Relaxed structures from a DFT study of In on Cu's site at the 1/2⟨110⟩ edge dislocation in Cu (Fm-3m)

They can include metastable forms and reference structures, such as a clean host or a free molecule. Learned potentials proposed many of the starting structures, and made any amorphous part.

The defect in the dipole's cell (Cu743In), relaxed in PBEsol with the first 504 atoms held:
744
Lattice="39.2928 0 0 0.0652 24.6673 2.1821 0 0 8.7284" pbc="T T T"
Cu 5.089 1.185 0.643
Cu 7.713 1.241 0.63
Cu 12.999 1.242 0.629
Cu 15.63 1.194 0.639
Cu 10.354 1.254 0.627
Cu 18.799 7.198 0.646
Cu 26.096 0.787 0.714
Cu 28.706 0.751 0.716
Cu 23.487 0.863 0.704
Cu 20.872 0.974 0.684
Cu 2.47 1.083 0.664
Cu 18.251 1.096 0.66
Cu 4.413 7.314 0.707
Cu 16.393 7.328 0.745
Cu 6.801 7.376 0.841
Cu 14.007 7.36 0.882
Cu 9.194 7.347 0.952
Cu 11.606 7.337 0.968
Cu 11.69 3.262 1.247
Cu 1.09 3.043 1.344
Cu 19.637 3.057 1.338
Cu 3.714 3.163 1.313
Cu 6.355 3.248 1.277
Cu 14.358 3.248 1.267
Cu 17.007 3.177 1.303
Cu 9.016 3.266 1.251
Cu 25.071 9.005 1.345
Cu 27.552 8.967 1.328
Cu 27.433 2.8 1.384
Cu 30.016 2.782 1.385
Cu 32.599 2.797 1.386
Cu 35.184 2.846 1.381
Cu 22.25 2.94 1.364
Cu 24.846 2.852 1.379
Cu 37.776 2.931 1.367
Cu 22.6 9.085 1.366
Cu 20.147 9.207 1.397
Cu 3.089 9.328 1.43
Cu 17.708 9.346 1.448
Cu 22.742 15.31 1.433
Cu 5.526 9.432 1.498
Cu 15.269 9.433 1.52
Cu 20.303 15.45 1.482
Cu 15.375 15.643 1.532
Cu 17.848 15.568 1.511
Cu 7.921 15.679 1.546
Cu 12.893 15.679 1.548
Cu 10.399 9.442 1.607
Cu 12.832 9.444 1.587
Cu 7.966 9.455 1.571
Cu 10.407 15.689 1.554
Cu 10.356 5.27 1.825
Cu 13.034 5.269 1.841
Cu 4.961 5.233 1.935
Cu 15.742 5.24 1.909
Cu 7.671 5.276 1.856
Cu 21.044 5.02 2.031
Cu 38.989 5.01 2.039
Cu 2.3 5.124 2.001
Cu 18.425 5.138 1.986
Cu 28.745 4.833 2.072
Cu 31.298 4.831 2.073
Cu 23.625 4.925 2.056
Cu 26.189 4.862 2.068
Cu 33.853 4.858 2.071
Cu 36.414 4.918 2.061
Cu 23.883 11.112 2.106
Cu 26.346 11.054 2.075
Cu 21.429 11.22 2.137
Cu 24.061 17.325 2.143
Cu 18.982 11.357 2.171
Cu 4.266 11.46 2.203
Cu 6.72 11.522 2.248
Cu 16.533 11.468 2.212
Cu 21.652 17.459 2.234
Cu 24.803 23.457 2.235
Cu 22.181 23.559 2.213
Cu 19.561 23.681 2.189
Cu 3.9 23.779 2.171
Cu 16.947 23.789 2.17
Cu 6.506 23.856 2.16
Cu 9.114 23.892 2.158
Cu 11.727 23.894 2.159
Cu 14.338 23.862 2.16
Cu 9.175 11.532 2.286
Cu 11.625 11.528 2.291
Cu 14.078 11.518 2.26
Cu 19.193 17.585 2.266
Cu 6.636 17.729 2.274
Cu 14.188 17.732 2.275
Cu 16.699 17.677 2.273
Cu 9.154 17.755 2.276
Cu 11.671 17.755 2.277
Cu 3.779 1.138 2.835
Cu 6.399 1.22 2.817
Cu 14.316 1.224 2.814
Cu 16.941 1.15 2.831
Cu 9.031 1.251 2.81
Cu 11.678 1.251 2.809
Cu 24.998 6.94 2.784
Cu 27.512 6.899 2.781
Cu 30.03 6.886 2.78
Cu 32.547 6.896 2.782
Cu 35.064 6.934 2.784
Cu 22.495 7.017 2.787
Cu 37.572 7.008 2.784
Cu 0.765 7.115 2.794
Cu 20.02 7.13 2.805
Cu 3.209 7.248 2.841
Cu 25.143 13.148 2.826
Cu 24.791 0.82 2.893
Cu 27.4 0.765 2.898
Cu 22.18 0.915 2.877
Cu 1.16 1.023 2.858
Cu 19.562 1.036 2.854
Cu 17.591 7.269 2.869
Cu 22.69 13.235 2.871
Cu 20.244 13.369 2.907
Cu 17.794 13.494 2.938
Cu 5.608 7.36 2.953
Cu 15.2 7.36 2.996
Cu 5.47 13.57 2.965
Cu 7.936 13.607 2.993
Cu 10.403 13.612 3.007
Cu 12.869 13.604 2.997
Cu 15.334 13.572 2.97
Cu 20.692 19.578 3.042
Cu 18.099 19.684 3.009
Cu 7.864 19.8 2.985
Cu 10.417 19.815 2.985
Cu 12.971 19.803 2.987
Cu 15.529 19.76 2.993
Cu 12.81 7.347 3.118
Cu 7.995 7.365 3.088
Cu 23.334 19.458 3.099
Cu 10.399 7.336 3.155
Cu 7.683 3.263 3.444
Cu 10.353 3.264 3.428
Cu 13.026 3.259 3.437
Cu 20.946 2.996 3.534
Cu 39.077 2.984 3.539
Cu 2.4 3.104 3.512
Cu 18.324 3.12 3.504
Cu 5.032 3.214 3.477
Cu 15.685 3.222 3.467
Cu 23.833 9.04 3.537
Cu 26.311 8.982 3.518
Cu 28.795 8.958 3.506
Cu 26.14 2.821 3.565
Cu 28.725 2.787 3.567
Cu 31.308 2.786 3.568
Cu 33.891 2.817 3.567
Cu 23.549 2.892 3.555
Cu 36.479 2.884 3.558
Cu 21.371 9.142 3.562
Cu 1.87 9.259 3.587
Cu 18.926 9.278 3.602
Cu 4.307 9.389 3.643
Cu 23.96 15.253 3.582
Cu 21.523 15.38 3.643
Cu 14.05 9.445 3.74
Cu 16.489 9.4 3.664
Cu 6.747 9.452 3.719
Cu 19.077 15.513 3.68
Cu 16.613 15.611 3.704
Cu 6.678 15.664 3.721
Cu 9.164 15.687 3.733
Cu 11.65 15.686 3.735
Cu 14.135 15.665 3.723
Cu 22.108 21.536 3.732
Cu 19.487 21.659 3.703
Cu 6.545 21.821 3.673
Cu 14.296 21.827 3.674
Cu 16.885 21.76 3.683
Cu 9.128 21.856 3.671
Cu 11.711 21.858 3.672
Cu 9.183 9.448 3.778
Cu 11.615 9.441 3.786
Cu 24.745 21.429 3.769
Cu 9.018 5.274 4.016
Cu 11.693 5.269 4.009
Cu 17.093 5.196 4.133
Cu 6.315 5.265 4.074
Cu 14.385 5.262 4.051
Cu 24.909 4.889 4.246
Cu 35.132 4.884 4.25
Cu 22.338 4.968 4.228
Cu 37.699 4.961 4.234
Cu 0.993 5.065 4.204
Cu 19.741 5.077 4.194
Cu 3.622 5.183 4.154
Cu 27.468 4.844 4.253
Cu 30.021 4.828 4.255
Cu 32.575 4.841 4.255
Cu 25.114 11.077 4.273
Cu 22.654 11.16 4.304
Cu 20.205 11.288 4.336
Cu 5.203 23.822 4.347
Cu 15.642 23.831 4.346
Cu 7.809 23.879 4.34
Cu 10.42 23.897 4.341
Cu 13.033 23.882 4.341
Cu 17.758 11.419 4.373
Cu 5.492 11.499 4.407
Cu 15.305 11.501 4.418
Cu 22.862 17.388 4.38
Cu 20.428 17.526 4.438
Cu 26.115 23.425 4.424
Cu 23.492 23.503 4.407
Cu 20.87 23.62 4.383
Cu 18.253 23.739 4.361
Cu 7.948 11.531 4.452
Cu 10.4 11.53 4.475
Cu 12.851 11.526 4.461
Cu 17.949 17.636 4.453
Cu 7.895 17.745 4.457
Cu 12.93 17.747 4.459
Cu 15.445 17.709 4.456
Cu 10.413 17.758 4.459
Cu 20.872 0.974 5.048
Cu 2.47 1.083 5.029
Cu 18.251 1.096 5.024
Cu 5.089 1.185 5.007
Cu 7.713 1.241 4.994
Cu 12.999 1.242 4.993
Cu 15.63 1.194 5.003
Cu 10.354 1.254 4.991
Cu 26.254 6.915 4.964
Cu 28.771 6.889 4.962
Cu 31.288 6.888 4.963
Cu 33.806 6.911 4.966
Cu 23.744 6.974 4.967
Cu 36.32 6.966 4.966
Cu 21.253 7.069 4.975
Cu 38.819 7.058 4.969
Cu 1.993 7.179 4.992
Cu 18.799 7.198 5.011
Cu 23.916 13.183 5.031
Cu 26.096 0.787 5.079
Cu 28.706 0.751 5.08
Cu 23.487 0.863 5.068
Cu 4.413 7.314 5.071
Cu 16.393 7.328 5.109
Cu 21.467 13.3 5.072
Cu 19.02 13.436 5.105
Cu 16.565 13.54 5.136
Cu 6.801 7.376 5.206
Cu 14.007 7.36 5.246
Cu 6.703 13.594 5.162
Cu 9.17 13.612 5.185
Cu 11.636 13.61 5.187
Cu 14.101 13.593 5.167
Cu 22.005 19.517 5.248
Cu 19.391 19.634 5.205
Cu 16.812 19.727 5.182
Cu 6.586 19.781 5.169
Cu 9.141 19.811 5.166
Cu 11.694 19.812 5.167
Cu 14.249 19.785 5.171
Cu 9.194 7.347 5.316
Cu 11.606 7.337 5.332
Cu 24.681 19.411 5.322
Cu 6.355 3.248 5.641
Cu 14.358 3.248 5.632
Cu 9.016 3.266 5.615
Cu 11.69 3.262 5.612
Cu 27.433 2.8 5.749
Cu 35.184 2.846 5.746
Cu 22.25 2.94 5.728
Cu 24.846 2.852 5.743
Cu 37.776 2.931 5.731
Cu 1.09 3.043 5.708
Cu 19.637 3.057 5.702
Cu 3.714 3.163 5.677
Cu 17.007 3.177 5.668
Cu 25.071 9.005 5.709
Cu 27.552 8.967 5.693
Cu 22.6 9.085 5.73
Cu 30.016 2.782 5.75
Cu 32.599 2.797 5.75
Cu 20.147 9.207 5.761
Cu 3.089 9.328 5.794
Cu 17.708 9.346 5.812
Cu 22.742 15.31 5.798
Cu 20.303 15.45 5.846
Cu 5.526 9.432 5.862
Cu 15.269 9.433 5.884
Cu 7.966 9.455 5.936
Cu 15.375 15.643 5.896
Cu 17.848 15.568 5.875
Cu 7.921 15.679 5.91
Cu 10.407 15.689 5.918
Cu 12.893 15.679 5.912
Cu 23.424 21.477 5.933
Cu 20.795 21.598 5.898
Cu 18.184 21.713 5.874
Cu 5.251 21.791 5.859
Cu 7.837 21.843 5.854
Cu 13.003 21.847 5.855
Cu 15.589 21.798 5.86
Cu 10.42 21.861 5.854
Cu 10.399 9.442 5.971
Cu 12.832 9.444 5.951
Cu 7.671 5.276 6.22
Cu 10.356 5.27 6.189
Cu 13.034 5.268 6.205
Cu 18.425 5.138 6.35
Cu 4.961 5.233 6.299
Cu 15.742 5.24 6.273
Cu 28.745 4.833 6.436
Cu 31.298 4.831 6.437
Cu 23.625 4.925 6.421
Cu 26.189 4.862 6.432
Cu 33.853 4.858 6.435
Cu 36.414 4.918 6.425
Cu 21.044 5.02 6.395
Cu 38.989 5.01 6.403
Cu 2.3 5.124 6.365
Cu 26.346 11.054 6.439
Cu 23.883 11.112 6.471
Cu 21.429 11.22 6.501
Cu 18.982 11.357 6.535
Cu 24.061 17.325 6.507
Cu 3.9 23.779 6.536
Cu 16.947 23.789 6.534
Cu 6.506 23.856 6.524
Cu 9.114 23.892 6.523
Cu 11.727 23.894 6.523
Cu 14.338 23.862 6.525
Cu 4.266 11.46 6.567
Cu 6.72 11.522 6.612
Cu 9.175 11.532 6.65
Cu 14.078 11.518 6.624
Cu 16.533 11.468 6.577
Cu 21.652 17.459 6.599
Cu 19.193 17.585 6.631
Cu 6.636 17.729 6.638
Cu 14.188 17.732 6.639
Cu 16.699 17.677 6.637
Cu 9.154 17.755 6.641
Cu 11.671 17.755 6.642
Cu 24.803 23.457 6.599
Cu 22.181 23.559 6.577
Cu 19.561 23.681 6.553
Cu 11.625 11.528 6.655
Cu 24.998 6.94 7.148
Cu 27.512 6.899 7.145
Cu 30.03 6.886 7.144
Cu 32.547 6.896 7.146
Cu 35.064 6.934 7.148
Cu 37.572 7.008 7.148
Cu 22.18 0.915 7.241
Cu 1.16 1.023 7.222
Cu 19.562 1.036 7.218
Cu 3.779 1.138 7.199
Cu 6.399 1.22 7.181
Cu 14.316 1.224 7.178
Cu 16.941 1.15 7.195
Cu 9.031 1.251 7.173
Cu 11.678 1.251 7.173
Cu 22.495 7.017 7.151
Cu 0.765 7.115 7.157
Cu 20.02 7.13 7.168
Cu 3.209 7.248 7.204
Cu 17.591 7.269 7.233
Cu 25.143 13.148 7.19
Cu 22.69 13.235 7.235
Cu 24.791 0.82 7.256
Cu 27.4 0.765 7.262
Cu 5.608 7.36 7.316
Cu 20.244 13.369 7.271
Cu 17.794 13.494 7.303
Cu 5.47 13.57 7.33
Cu 15.334 13.572 7.334
Cu 7.864 19.8 7.349
Cu 10.417 19.815 7.349
Cu 15.2 7.36 7.36
Cu 7.936 13.607 7.357
Cu 10.403 13.612 7.371
Cu 12.869 13.604 7.362
Cu 20.692 19.578 7.406
Cu 18.099 19.684 7.374
Cu 12.971 19.803 7.351
Cu 15.529 19.76 7.357
Cu 10.399 7.336 7.519
Cu 12.809 7.347 7.482
Cu 7.995 7.365 7.452
Cu 23.334 19.458 7.463
Cu 5.032 3.214 7.841
Cu 15.685 3.222 7.83
Cu 7.683 3.263 7.808
Cu 10.353 3.264 7.792
Cu 13.026 3.259 7.801
Cu 26.14 2.821 7.929
Cu 28.725 2.787 7.931
Cu 31.308 2.786 7.932
Cu 33.891 2.817 7.931
Cu 23.549 2.892 7.919
Cu 36.479 2.884 7.921
Cu 20.946 2.996 7.898
Cu 39.077 2.984 7.902
Cu 2.4 3.104 7.875
Cu 18.324 3.12 7.868
Cu 23.833 9.04 7.901
Cu 26.311 8.982 7.882
Cu 28.795 8.958 7.869
Cu 21.371 9.142 7.926
Cu 23.96 15.253 7.947
Cu 1.87 9.259 7.951
Cu 18.926 9.278 7.965
Cu 4.307 9.389 8.007
Cu 16.489 9.4 8.028
Cu 21.523 15.379 8.007
Cu 19.077 15.513 8.045
Cu 6.545 21.821 8.037
Cu 14.296 21.827 8.038
Cu 16.885 21.76 8.048
Cu 9.128 21.856 8.036
Cu 11.711 21.858 8.036
Cu 9.183 9.448 8.142
Cu 14.05 9.445 8.104
Cu 6.747 9.452 8.083
Cu 16.613 15.611 8.069
Cu 6.678 15.664 8.086
Cu 9.164 15.687 8.098
Cu 11.65 15.686 8.099
Cu 14.135 15.665 8.088
Cu 24.745 21.429 8.134
Cu 22.108 21.536 8.097
Cu 19.487 21.659 8.067
Cu 11.615 9.441 8.15
Cu 6.315 5.265 8.438
Cu 9.018 5.274 8.38
Cu 11.693 5.269 8.373
Cu 14.385 5.262 8.414
Cu 3.622 5.183 8.518
Cu 17.093 5.196 8.497
Cu 27.468 4.844 8.616
Cu 30.021 4.828 8.618
Cu 32.575 4.841 8.619
Cu 24.909 4.889 8.609
Cu 35.132 4.884 8.613
Cu 22.338 4.968 8.592
Cu 37.699 4.961 8.597
Cu 0.993 5.065 8.568
Cu 19.741 5.077 8.558
Cu 25.114 11.077 8.637
Cu 22.654 11.16 8.668
Cu 20.205 11.288 8.699
Cu 17.758 11.419 8.737
Cu 22.862 17.388 8.744
Cu 20.87 23.62 8.748
Cu 18.253 23.739 8.725
Cu 5.203 23.822 8.711
Cu 15.642 23.831 8.711
Cu 7.809 23.879 8.705
Cu 10.42 23.897 8.706
Cu 13.033 23.882 8.706
Cu 5.492 11.499 8.771
Cu 7.948 11.531 8.816
Cu 10.4 11.53 8.839
Cu 12.851 11.526 8.825
Cu 15.305 11.501 8.782
Cu 20.428 17.526 8.803
Cu 17.949 17.636 8.818
Cu 7.895 17.745 8.822
Cu 12.93 17.747 8.823
Cu 15.445 17.709 8.821
Cu 10.413 17.758 8.824
Cu 26.115 23.425 8.789
Cu 23.492 23.503 8.771
Cu 26.254 6.915 9.328
Cu 28.771 6.889 9.326
Cu 31.288 6.888 9.327
Cu 33.806 6.911 9.329
Cu 23.744 6.974 9.331
Cu 36.32 6.966 9.33
Cu 21.253 7.069 9.338
Cu 38.819 7.058 9.332
Cu 1.993 7.179 9.356
Cu 23.916 13.183 9.396
Cu 21.467 13.3 9.436
Cu 19.02 13.436 9.47
Cu 16.565 13.54 9.501
Cu 6.703 13.594 9.527
Cu 9.17 13.612 9.549
Cu 14.101 13.593 9.532
Cu 16.812 19.727 9.546
Cu 6.586 19.781 9.534
Cu 9.141 19.811 9.531
Cu 11.694 19.812 9.532
Cu 14.249 19.785 9.536
Cu 11.636 13.61 9.552
Cu 22.005 19.517 9.613
Cu 19.391 19.634 9.57
Cu 24.681 19.411 9.687
Cu 18.184 21.713 10.239
Cu 5.251 21.791 10.224
Cu 7.837 21.843 10.218
Cu 13.003 21.847 10.22
Cu 15.589 21.798 10.224
Cu 10.42 21.861 10.219
Cu 23.424 21.477 10.297
Cu 20.795 21.598 10.263
Cu 31.314 0.755 0.716
Cu 33.925 0.788 0.711
Cu 36.534 0.86 0.704
Cu 39.149 0.969 0.689
Cu 30.037 8.954 1.322
Cu 32.523 8.958 1.33
Cu 35.008 8.991 1.345
Cu 37.484 9.07 1.361
Cu 0.648 9.19 1.386
Cu 25.178 15.215 1.362
Cu 34.926 15.156 1.41
Cu 37.368 15.297 1.443
Cu 0.517 15.437 1.478
Cu 2.971 15.558 1.508
Cu 5.44 15.64 1.529
Cu 28.829 17.305 1.914
Cu 31.232 17.294 1.928
Cu 26.439 17.282 2.004
Cu 28.811 11.034 2.053
Cu 31.277 11.029 2.055
Cu 33.744 11.037 2.079
Cu 36.209 11.092 2.108
Cu 38.664 11.205 2.132
Cu 33.617 17.243 2.106
Cu 1.819 11.34 2.162
Cu 36.082 17.342 2.192
Cu 38.499 17.453 2.234
Cu 27.429 23.405 2.247
Cu 32.702 23.414 2.242
Cu 35.34 23.466 2.228
Cu 37.978 23.569 2.221
Cu 1.293 23.673 2.194
Cu 1.653 17.576 2.269
Cu 4.135 17.671 2.273
Cu 30.068 23.393 2.25
Cu 27.597 13.118 2.78
Cu 30.048 13.113 2.763
Cu 32.501 13.108 2.789
Cu 34.956 13.12 2.845
Cu 30.01 0.749 2.898
Cu 32.622 0.765 2.896
Cu 35.23 0.817 2.89
Cu 37.838 0.906 2.877
Cu 37.407 13.222 2.874
Cu 0.563 13.353 2.902
Cu 3.013 13.481 2.933
Cu 2.743 19.677 3.014
Cu 5.309 19.756 2.993
Cu 36.83 19.475 3.12
Cu 0.157 19.573 3.051
Cu 26.036 19.384 3.181
Cu 28.728 19.375 3.225
Cu 31.399 19.369 3.216
Cu 34.093 19.387 3.181
Cu 31.281 8.955 3.506
Cu 33.767 8.972 3.519
Cu 36.247 9.027 3.535
Cu 26.397 15.2 3.504
Cu 28.831 15.201 3.453
Cu 31.263 15.196 3.462
Cu 33.699 15.175 3.542
Cu 38.714 9.127 3.553
Cu 36.148 15.241 3.602
Cu 38.592 15.364 3.64
Cu 1.743 15.5 3.675
Cu 4.204 15.604 3.701
Cu 38.047 21.539 3.746
Cu 1.363 21.652 3.71
Cu 3.959 21.753 3.686
Cu 27.399 21.386 3.8
Cu 30.068 21.382 3.811
Cu 32.728 21.392 3.789
Cu 35.395 21.43 3.751
Cu 27.634 17.294 4.128
Cu 30.035 17.307 4.087
Cu 27.577 11.04 4.243
Cu 30.043 11.03 4.232
Cu 32.51 11.032 4.247
Cu 32.435 17.281 4.167
Cu 34.977 11.06 4.278
Cu 37.438 11.145 4.301
Cu 0.598 11.268 4.327
Cu 25.25 17.288 4.256
Cu 34.855 17.278 4.267
Cu 3.043 11.404 4.363
Cu 37.285 17.378 4.359
Cu 0.418 17.513 4.436
Cu 28.749 23.395 4.431
Cu 31.391 23.398 4.429
Cu 34.028 23.43 4.411
Cu 36.651 23.497 4.402
Cu 39.278 23.613 4.39
Cu 2.598 23.729 4.365
Cu 2.888 17.627 4.453
Cu 5.385 17.705 4.455
Cu 28.82 13.114 4.948
Cu 39.145 0.962 5.05
Cu 26.369 13.127 4.983
Cu 31.27 13.11 4.951
Cu 33.725 13.112 4.999
Cu 36.184 13.167 5.04
Cu 31.316 0.755 5.08
Cu 33.927 0.789 5.076
Cu 36.536 0.86 5.066
Cu 38.638 13.277 5.066
Cu 1.791 13.418 5.099
Cu 4.242 13.531 5.131
Cu 1.45 19.624 5.212
Cu 4.026 19.719 5.184
Cu 35.445 19.414 5.315
Cu 38.13 19.504 5.263
Cu 27.385 19.376 5.391
Cu 30.058 19.377 5.409
Cu 32.719 19.393 5.369
Cu 30.04 15.199 5.63
Cu 30.037 8.952 5.685
Cu 32.523 8.958 5.692
Cu 35.009 8.992 5.708
Cu 37.484 9.07 5.723
Cu 0.65 9.187 5.748
Cu 25.177 15.215 5.725
Cu 27.611 15.197 5.654
Cu 32.473 15.187 5.674
Cu 34.922 15.2 5.746
Cu 37.382 15.281 5.795
Cu 0.526 15.429 5.84
Cu 2.975 15.555 5.871
Cu 5.442 15.639 5.893
Cu 34.065 21.428 5.94
Cu 36.71 21.469 5.929
Cu 39.346 21.587 5.907
Cu 2.66 21.703 5.878
Cu 26.068 21.4 5.969
Cu 28.73 21.384 5.991
Cu 31.397 21.391 5.99
Cu 28.828 17.306 6.274
Cu 31.23 17.298 6.287
Cu 33.633 17.299 6.339
Cu 28.809 11.031 6.416
Cu 31.274 11.023 6.416
Cu 33.743 11.034 6.442
Cu 26.439 17.282 6.367
Cu 36.105 17.301 6.429
Cu 36.21 11.089 6.469
Cu 38.669 11.195 6.493
Cu 1.821 11.336 6.526
Cu 38.502 17.436 6.588
Cu 1.653 17.571 6.627
Cu 4.135 17.67 6.635
Cu 27.428 23.406 6.611
Cu 30.069 23.395 6.613
Cu 32.711 23.415 6.607
Cu 35.344 23.464 6.592
Cu 37.961 23.548 6.575
Cu 1.289 23.669 6.558
Cu 27.593 13.116 7.144
Cu 30.04 13.105 7.125
Cu 32.49 13.088 7.148
Cu 37.842 0.911 7.243
Cu 34.956 13.114 7.197
Cu 37.419 13.198 7.232
Cu 30.008 0.751 7.264
Cu 32.62 0.769 7.261
Cu 35.231 0.821 7.255
Cu 0.569 13.345 7.265
Cu 3.015 13.48 7.298
Cu 0.145 19.561 7.415
Cu 2.739 19.674 7.377
Cu 5.307 19.755 7.357
Cu 26.034 19.384 7.545
Cu 36.795 19.447 7.467
Cu 34.039 19.498 7.486
Cu 28.722 19.377 7.589
Cu 31.387 19.381 7.585
Cu 28.82 15.197 7.817
Cu 31.242 15.175 7.821
Cu 31.28 8.952 7.87
Cu 33.766 8.968 7.882
Cu 36.248 9.024 7.898
Cu 38.716 9.124 7.917
Cu 33.677 15.132 7.873
Cu 26.393 15.199 7.868
Cu 36.172 15.187 7.945
Cu 38.606 15.349 8.002
Cu 1.751 15.496 8.04
Cu 3.957 21.752 8.049
Cu 4.207 15.604 8.065
Cu 35.4 21.459 8.131
Cu 38.029 21.527 8.096
Cu 1.356 21.646 8.071
Cu 27.396 21.387 8.165
Cu 30.059 21.387 8.176
Cu 32.711 21.418 8.169
Cu 30.005 17.304 8.45
Cu 27.621 17.295 8.493
Cu 32.362 17.259 8.498
Cu 27.578 11.041 8.608
Cu 30.044 11.028 8.597
Cu 32.509 11.024 8.611
Cu 34.978 11.052 8.639
Cu 25.246 17.288 8.621
In 34.859 17.36 8.632
Cu 37.44 11.136 8.665
Cu 0.596 11.27 8.693
Cu 3.042 11.405 8.728
Cu 37.367 17.363 8.746
Cu 39.272 23.609 8.748
Cu 2.595 23.727 8.728
Cu 0.452 17.512 8.801
Cu 2.899 17.627 8.817
Cu 5.388 17.705 8.819
Cu 28.745 23.397 8.796
Cu 31.382 23.407 8.796
Cu 34.026 23.438 8.783
Cu 36.66 23.513 8.769
Cu 26.37 13.127 9.348
Cu 28.822 13.114 9.313
Cu 31.273 13.106 9.317
Cu 33.727 13.097 9.358
Cu 36.185 13.151 9.403
Cu 38.632 13.283 9.435
Cu 1.786 13.421 9.465
Cu 4.24 13.532 9.496
Cu 4.028 19.72 9.548
Cu 38.138 19.52 9.623
Cu 1.454 19.627 9.576
Cu 27.387 19.376 9.757
Cu 30.064 19.371 9.774
Cu 32.745 19.364 9.75
Cu 35.495 19.542 9.753
Cu 27.613 15.198 10.019
Cu 30.045 15.2 9.996
Cu 32.479 15.179 10.033
Cu 2.662 21.705 10.241
Cu 26.068 21.4 10.334
Cu 34.042 21.425 10.33
Cu 36.754 21.523 10.311
Cu 0.061 21.596 10.269
Cu 28.731 21.382 10.356
Cu 31.396 21.381 10.352
